Relaxed surfaces of Ca2PtGa3 (Cm)

Miller indices refer to the conventional cell with roughly a = 10.6 Å, b = 4.4 Å, c = 7.3 Å, beta = 131.7°. A slab's termination, or an adsorbate's site, needn't be the most stable one. Unless it was free, the lattice is the bulk crystal's, which may come from another functional.

A (20-1) slab (6 Ca, 9 Ga and 3 Pt atoms), relaxed in r2SCAN with the first 6 atoms held:
18
Lattice="4.3757 0 0 -2.1878 5.3856 0 0 0 28.6613" pbc="T T F"
Ca 0 2.713 12.744
Ga 2.188 4.861 12.991
Ga 2.188 0.629 13.818
Pt 2.188 2.963 14.91
Ga 0 4.001 15.703
Ca 0 0.833 15.917
Ca 2.188 2.319 7.581
Ga 0 4.439 7.882
Ga 0 0.226 8.561
Pt 0 2.548 9.694
Ga 2.188 3.614 10.49
Ca 2.188 0.473 10.707
Ca 2.188 3.114 17.946
Ga 0 5.292 18.271
Ga 0 1.104 19.093
Pt 0 3.416 20.171
Ga 2.188 4.428 20.832
Ca 2.188 1.315 21.211

A (001) slab (6 Ca, 9 Ga and 3 Pt atoms), relaxed in r2SCAN with the first 6 atoms held:
18
Lattice="4.3757 0 0 -2.1878 5.2511 0 0 0 28.9994" pbc="T T F"
Ga 2.188 2.714 12.915
Ca 0 4.823 12.879
Ga 0 1.798 13.999
Ga 2.188 4.433 15.073
Pt 0 3.56 16.044
Ca 2.188 1.381 16.121
Ca 2.188 5.21 7.597
Ga 0 3.102 7.727
Ga 2.188 2.15 8.594
Ga 0 4.902 9.743
Pt 2.188 3.98 10.618
Ca 0 1.799 10.79
Ca 2.188 4.427 18.216
Ga 0 2.277 18.273
Ga 2.188 1.299 19.28
Ga 0 4.3 20.703
Pt 2.188 3.273 20.872
Ca 0 1.263 21.525
